Relaxed structures: Fdd2 Ba3P4(010) on Fd-3m Ge(110)

2 cells of Ba3P4(010) on 4 of Ge(110), with [10-1] along [1-10]; the film is strained by +2.7% and −3.8% in the plane and +0.5% along its normal. The learned potential PET-MAD placed the film on the substrate, for up to three pairs of terminations. DFT then relaxed up to 6 Å on each side of the interface, with the rest of the substrate held and the rest of the film rigid, and the same atoms of each slab alone.

The strained slab of Fdd2 Ba3P4(010) alone (30 Ba and 40 P atoms), relaxed in r2SCAN+rVV10:
70
Lattice="-8.0016 0 0 -4.0008 -11.316 0 0 0 34.56" pbc="T T F"
Ba -7.872 -9.843 6.61
Ba -1.871 -4.185 6.611
P -7.709 -6.519 6.761
P -1.708 -0.861 6.761
P -6.099 -7.34 8.014
P -3.927 -6.51 7.964
P -8.1 -1.681 8.015
P -5.928 -0.852 7.964
Ba -4.189 -9.859 8.293
Ba -6.188 -4.201 8.292
P -9.327 -10.488 9.377
P -3.326 -4.83 9.378
Ba -9.045 -7.109 9.625
Ba -3.044 -1.451 9.625
Ba -5 -7.006 11.135
Ba -7.001 -1.349 11.136
P -5.374 -10.452 11.317
P -7.374 -4.794 11.317
Ba -8.039 -9.744 12.719
P -7.936 -6.486 12.652
Ba -2.038 -4.086 12.719
P -1.935 -0.828 12.652
P -10.106 -7.311 12.773
P -4.105 -1.653 12.773
P -3.649 -6.445 14.086
P -5.649 -0.787 14.086
Ba -3.941 -9.745 14.18
Ba -5.942 -4.087 14.18
Ba -8.948 -6.914 15.803
Ba -2.947 -1.256 15.803
P -6.649 -9.268 15.89
P -8.649 -3.611 15.89
P -5.105 -10.135 17.205
P -7.106 -4.477 17.205
P -10.939 -9.311 17.331
Ba -5.042 -6.912 17.262
P -4.938 -3.653 17.331
Ba -7.042 -1.254 17.262
P -10.378 -7.628 18.673
P -4.377 -1.97 18.673
Ba -8.046 -9.881 18.781
Ba -2.045 -4.223 18.781
Ba -4.047 -9.887 20.349
Ba -6.047 -4.229 20.349
P -6.372 -7.63 20.464
P -8.373 -1.972 20.464
P -6.936 -9.315 21.803
P -8.936 -3.657 21.803
P -9.106 -10.14 21.924
Ba -9.039 -6.915 21.87
P -3.105 -4.482 21.924
Ba -3.038 -1.257 21.87
P -10.638 -9.271 23.25
P -4.637 -3.613 23.25
Ba -4.957 -6.921 23.368
Ba -6.958 -1.263 23.368
Ba -7.866 -9.781 24.926
Ba -1.865 -4.123 24.926
P -7.634 -6.494 25.154
P -1.633 -0.836 25.154
Ba -3.915 -9.729 26.27
Ba -5.915 -4.072 26.27
P -6.07 -7.308 26.548
P -3.901 -6.468 26.462
P -8.071 -1.65 26.548
P -5.902 -0.81 26.462
P -9.262 -10.473 27.795
P -3.261 -4.815 27.795
Ba -9.088 -7.226 27.91
Ba -3.087 -1.569 27.91
